Relaxed structures: Al0.5625Ga0.4375P/Al0.9375Ga0.0625As0.3125P0.6875 on GaP(001)

Each layer is strained to the substrate's lattice, and an alloy is one quasirandom cell.

Bulk Al0.9375Ga0.0625As0.3125P0.6875, strained in its (001) plane (15 Al, 5 As, 1 Ga and 11 P atoms), relaxed in r2SCAN+rVV10:
32
Lattice="7.6863 0 0 0 7.6863 0 0 0 11.2171" pbc="T T T"
Al 7.685 0.001 0.68
Al 3.889 3.848 0.66
Al 7.641 3.843 0.652
Al 3.844 7.681 0.688
As 1.916 3.852 2.069
P 5.77 3.851 2.068
P 1.915 7.677 2.066
P 5.77 7.679 2.066
Al 5.767 1.926 3.422
Al 1.92 1.88 3.468
Al 1.88 5.806 3.505
Al 5.805 5.761 3.46
As 3.859 1.927 4.907
As 7.672 1.926 4.909
As 3.856 5.761 4.907
P 7.671 5.762 4.909
Al 7.685 3.883 6.349
Al 7.638 7.647 6.318
Al 3.893 0 6.355
Al 3.844 3.844 6.387
P 5.774 3.85 7.747
P 1.913 3.85 7.749
As 1.913 7.675 7.744
P 5.775 7.681 7.75
Al 5.77 1.919 9.116
Al 5.765 5.769 9.126
Ga 1.915 1.958 9.16
Al 1.922 5.723 9.174
P 3.858 1.919 10.515
P 7.67 1.919 10.515
P 3.858 5.767 10.516
P 7.671 5.767 10.516

A superlattice of the two layers (36 Al, 9 As, 12 Ga and 39 P atoms), relaxed in r2SCAN:
96
Lattice="7.6863 0 0 0 7.6863 0 0 0 33.2384" pbc="T T T"
Ga 3.844 3.848 0.71
Al 0.001 3.887 0.672
Al 7.677 7.645 0.695
Al 3.851 7.681 0.738
P 1.911 3.851 2.057
P 5.775 3.852 2.059
P 1.91 7.678 2.071
P 5.775 7.677 2.085
Al 1.914 1.927 3.424
Ga 5.774 1.93 3.428
Ga 1.922 5.758 3.44
Ga 5.764 5.755 3.445
P 0.001 1.925 4.801
P 3.844 1.924 4.784
P 0.001 5.763 4.804
P 3.842 5.764 4.801
Al 3.846 0.004 6.157
Al 7.685 0.001 6.164
Ga 3.845 3.842 6.157
Ga 7.685 3.845 6.164
P 1.925 0.002 7.525
P 5.763 0 7.527
P 1.924 3.842 7.525
P 5.763 3.84 7.526
Al 1.923 1.924 8.891
Al 5.764 1.922 8.896
Al 1.922 5.762 8.887
Ga 5.762 5.759 8.889
P 0.002 1.925 10.259
P 3.842 1.925 10.259
P 0 5.762 10.257
P 3.842 5.763 10.257
Al 0.003 -0.001 11.62
Al 3.841 -0.001 11.62
Al 0 3.845 11.627
Ga 3.845 3.846 11.629
P 1.923 0 12.989
P 5.764 0.001 12.973
P 1.923 3.842 12.995
P 5.765 3.842 12.994
Ga 5.759 1.911 14.35
Ga 5.762 5.776 14.343
Al 1.928 1.919 14.361
Ga 1.924 5.765 14.357
P 3.849 1.91 15.736
P 7.681 1.911 15.715
P 3.85 5.776 15.718
P 7.679 5.775 15.713
Al 7.682 -0.001 17.098
Al 7.649 3.844 17.054
Al 3.882 3.853 17.07
Al 3.847 7.676 17.115
As 1.914 3.854 18.48
P 5.773 3.856 18.466
P 1.913 7.675 18.481
P 5.773 7.674 18.485
Al 5.768 1.93 19.824
Al 1.919 1.88 19.875
Al 1.878 5.805 19.916
Al 5.805 5.756 19.869
As 3.86 1.928 21.308
As 7.67 1.927 21.312
As 3.856 5.759 21.311
P 7.67 5.76 21.316
Al 7.637 7.649 22.718
Al 3.893 0.001 22.754
Al 3.844 3.844 22.787
Al 7.685 3.882 22.751
P 5.773 3.849 24.144
P 1.913 3.85 24.147
As 1.914 7.675 24.141
P 5.774 7.681 24.147
Al 5.77 1.919 25.51
Al 5.765 5.768 25.519
Ga 1.913 1.958 25.556
Al 1.921 5.723 25.568
P 3.858 1.921 26.906
P 7.668 1.921 26.907
P 3.859 5.765 26.907
P 7.67 5.766 26.908
Al 7.685 0.001 28.282
Al 3.891 3.848 28.269
Al 7.639 3.843 28.261
Al 3.844 7.681 28.288
As 1.916 3.852 29.669
P 5.771 3.851 29.682
P 1.916 7.677 29.661
P 5.769 7.68 29.663
Al 5.767 1.917 31.027
Al 1.919 1.879 31.061
Al 1.878 5.807 31.098
Al 5.806 5.771 31.062
As 3.852 1.906 32.504
As 7.677 1.913 32.505
As 3.853 5.78 32.497
P 7.675 5.776 32.499
